Relaxed structures: Fm-3m AgCl(100) on Fd-3m Ge(100)

5 cells of AgCl(100) on 5 of Ge(100), with [03-1] along [01-3]; the film is strained by +2.8% and +2.8% in the plane and −2.5% along its normal. The learned potential PET-MAD placed the film on the substrate, for up to three pairs of terminations. DFT then relaxed up to 6 Å on each side of the interface, with the rest of the substrate held and the rest of the film rigid, and the same atoms of each slab alone.

The interface (40 Ag, 40 Cl, 80 Ge and 10 H atoms), relaxed in r2SCAN+rVV10:
170
Lattice="4.0008 8.0016 0 -8.0016 4.0008 0 0 0 57.6" pbc="T T F"
H -2.807 2.016 7.049
H -6.807 6.016 7.049
H -2.807 6.016 7.049
H 1.194 6.016 7.049
H -2.807 10.017 7.049
H -1.188 2.007 7.054
H -5.189 6.008 7.054
H -1.188 6.008 7.054
H 2.812 6.008 7.054
H -1.188 10.009 7.054
Ge -3.996 2.009 7.993
Ge 0.005 2.009 7.993
Ge -3.996 6.01 7.993
Ge 0.005 6.01 7.993
Ge -3.996 10.011 7.993
Ge 0.003 0.008 9.371
Ge -3.997 4.009 9.371
Ge 0.003 4.009 9.371
Ge -3.997 8.01 9.371
Ge 0.003 8.01 9.371
Ge -5.998 4.005 10.78
Ge -1.997 4.005 10.78
Ge 2.004 4.005 10.78
Ge -1.997 8.006 10.78
Ge 2.004 8.006 10.78
Ge -1.999 2.005 12.201
Ge -6 6.005 12.201
Ge -1.999 6.005 12.201
Ge 2.001 6.005 12.201
Ge -2 10.006 12.201
Ge -4.001 2 13.618
Ge 0 2 13.618
Ge -4.001 6.001 13.618
Ge 0 6.001 13.618
Ge -4.001 10.002 13.618
Ge 0 0 15.032
Ge -4.001 4.001 15.032
Ge 0 4.001 15.032
Ge -4.001 8.002 15.032
Ge 0 8.002 15.032
Ge -6.001 4.001 16.447
Ge -2 4.001 16.447
Ge 2 4.001 16.447
Ge -2 8.002 16.447
Ge 2 8.002 16.447
Ge -2 2 17.861
Ge -6.001 6.001 17.861
Ge -2 6.001 17.861
Ge 2 6.001 17.861
Ge -2 10.002 17.861
Ge -4.001 2 19.276
Ge 0 2 19.276
Ge -4.001 6.001 19.276
Ge 0 6.001 19.276
Ge -4.001 10.002 19.276
Ge 0 0 20.69
Ge -4.001 4.001 20.69
Ge 0 4.001 20.69
Ge -4.001 8.002 20.69
Ge 0 8.002 20.69
Ge -6.001 4.001 22.105
Ge -2 4.001 22.105
Ge 2 4.001 22.105
Ge -2 8.002 22.105
Ge 2 8.002 22.105
Ge -2 2 23.519
Ge -6.001 6.001 23.519
Ge -2 6.001 23.519
Ge 2 6.001 23.519
Ge -2 10.002 23.519
Ge -0.001 1.935 24.943
Ge -3.989 2.069 24.915
Ge 0.001 6.035 24.934
Ge -4.011 9.915 24.93
Ge -4.003 5.998 24.958
Ge 0.046 3.98 26.295
Ge 0.016 8.098 26.297
Ge -3.966 11.885 26.342
Ge -4.005 4.02 26.417
Ge -4.085 7.956 26.423
Ge -2.01 8.066 27.684
Ge -6.004 3.981 27.827
Ge -1.944 4.034 27.82
Ge 2.002 7.903 27.767
Ge 1.895 4.014 27.884
Ge -1.007 1.924 28.799
Ge -1.111 6.139 28.892
Ge -1.569 9.946 29.157
Ge -6.478 5.942 29.254
Ge 1.426 6.029 29.289
Ag 0.397 9.194 30.432
Ag -2.083 3.6 30.55
Cl -3.324 10.045 30.656
Cl -2.114 6.515 30.971
Ag -4.968 6.439 31.334
Ag -7.125 4.725 31.518
Cl 0.161 3.816 31.726
Cl -4.297 3.811 31.807
Ag 1.684 6.084 31.755
Cl 2.215 8.818 32.023
Cl -4.486 6.942 33.889
Ag -1.658 6.239 34.019
Cl -1.426 8.817 34.016
Ag -4.054 9.581 34.037
Ag 0.805 2.939 34.116
Cl -7.259 4.162 34.162
Ag -4.614 3.535 34.314
Cl -1.849 3.698 34.328
Cl 1.316 6.114 34.251
Ag 1.143 9.068 34.372
Cl 1.007 3.163 36.855
Ag -1.793 3.563 36.855
Cl -4.594 3.963 36.855
Ag -7.395 4.363 36.855
Ag 1.407 5.963 36.855
Cl -1.393 6.363 36.855
Ag -4.194 6.763 36.855
Cl 1.807 8.764 36.855
Ag -0.993 9.164 36.855
Cl -3.794 9.564 36.855
Ag 1.007 3.163 39.536
Cl -1.793 3.563 39.536
Ag -4.594 3.963 39.536
Cl -7.395 4.363 39.536
Cl 1.407 5.963 39.536
Ag -1.393 6.363 39.536
Cl -4.194 6.763 39.536
Ag 1.807 8.764 39.536
Cl -0.993 9.164 39.536
Ag -3.794 9.564 39.536
Cl 1.007 3.163 42.218
Ag -1.793 3.563 42.218
Cl -4.594 3.963 42.218
Ag -7.395 4.363 42.218
Ag 1.407 5.963 42.218
Cl -1.393 6.363 42.218
Ag -4.194 6.763 42.218
Cl 1.807 8.764 42.218
Ag -0.993 9.164 42.218
Cl -3.794 9.564 42.218
Ag 1.007 3.163 44.9
Cl -1.793 3.563 44.9
Ag -4.594 3.963 44.9
Cl -7.395 4.363 44.9
Cl 1.407 5.963 44.9
Ag -1.393 6.363 44.9
Cl -4.194 6.763 44.9
Ag 1.807 8.764 44.9
Cl -0.993 9.164 44.9
Ag -3.794 9.564 44.9
Cl 1.032 3.18 47.546
Cl -4.569 3.98 47.546
Cl -1.369 6.38 47.546
Cl 1.832 8.781 47.546
Cl -3.769 9.581 47.546
Ag -1.768 3.579 47.665
Ag -7.369 4.379 47.665
Ag 1.433 5.98 47.665
Ag -4.168 6.78 47.665
Ag -0.967 9.18 47.665
Ag 1.023 3.173 50.195
Ag -4.579 3.974 50.195
Ag -1.378 6.374 50.195
Ag 1.823 8.774 50.195
Ag -3.778 9.575 50.195
Cl -1.779 3.579 50.382
Cl -7.38 4.379 50.382
Cl 1.422 5.979 50.382
Cl -4.179 6.779 50.382
Cl -0.979 9.18 50.382

The strained slab of Fm-3m AgCl(100) alone (40 Ag and 40 Cl atoms), relaxed in r2SCAN+rVV10:
80
Lattice="4.0008 8.0016 0 -8.0016 4.0008 0 0 0 33.6" pbc="T T F"
Cl -5.188 3.532 7.322
Cl 1.18 8.381 7.334
Cl 0.437 2.767 7.355
Cl -1.978 5.963 7.362
Cl -4.403 9.229 7.359
Ag -2.595 3.03 7.698
Ag 0.651 5.431 7.674
Ag -4.987 6.143 7.734
Ag 3.773 7.879 7.706
Ag -1.817 8.621 7.709
Ag 0.958 3.194 9.996
Ag -4.633 3.978 9.976
Ag -1.44 6.386 9.992
Ag 1.766 8.777 9.978
Ag -3.839 9.592 9.992
Cl -1.837 3.57 10.155
Cl -7.417 4.383 10.154
Cl 1.348 5.996 10.157
Cl -4.236 6.8 10.151
Cl -1.029 9.192 10.158
Cl 0.946 3.165 12.779
Ag -1.854 3.565 12.779
Cl -4.655 3.965 12.779
Ag -7.455 4.365 12.779
Ag 1.347 5.966 12.779
Cl -1.454 6.366 12.779
Ag -4.255 6.766 12.779
Cl 1.747 8.766 12.779
Ag -1.054 9.166 12.779
Cl -3.854 9.566 12.779
Ag 0.946 3.165 15.461
Cl -1.854 3.565 15.461
Ag -4.655 3.965 15.461
Cl -7.455 4.365 15.461
Cl 1.347 5.966 15.461
Ag -1.454 6.366 15.461
Cl -4.255 6.766 15.461
Ag 1.747 8.766 15.461
Cl -1.054 9.166 15.461
Ag -3.854 9.566 15.461
Cl 0.946 3.165 18.142
Ag -1.854 3.565 18.142
Cl -4.655 3.965 18.142
Ag -7.455 4.365 18.142
Ag 1.347 5.966 18.142
Cl -1.454 6.366 18.142
Ag -4.255 6.766 18.142
Cl 1.747 8.766 18.142
Ag -1.054 9.166 18.142
Cl -3.854 9.566 18.142
Ag 0.946 3.165 20.824
Cl -1.854 3.565 20.824
Ag -4.655 3.965 20.824
Cl -7.455 4.365 20.824
Cl 1.347 5.966 20.824
Ag -1.454 6.366 20.824
Cl -4.255 6.766 20.824
Ag 1.747 8.766 20.824
Cl -1.054 9.166 20.824
Ag -3.854 9.566 20.824
Cl 0.971 3.182 23.47
Cl -4.63 3.982 23.47
Cl -1.429 6.383 23.47
Cl 1.771 8.783 23.47
Cl -3.83 9.584 23.47
Ag -1.828 3.582 23.589
Ag -7.429 4.382 23.589
Ag 1.373 5.982 23.589
Ag -4.229 6.782 23.589
Ag -1.028 9.183 23.589
Ag 0.962 3.176 26.119
Ag -4.639 3.976 26.119
Ag -1.439 6.376 26.119
Ag 1.762 8.777 26.119
Ag -3.839 9.577 26.119
Cl -1.84 3.581 26.306
Cl -7.441 4.381 26.306
Cl 1.361 5.982 26.306
Cl -4.24 6.782 26.306
Cl -1.039 9.182 26.306
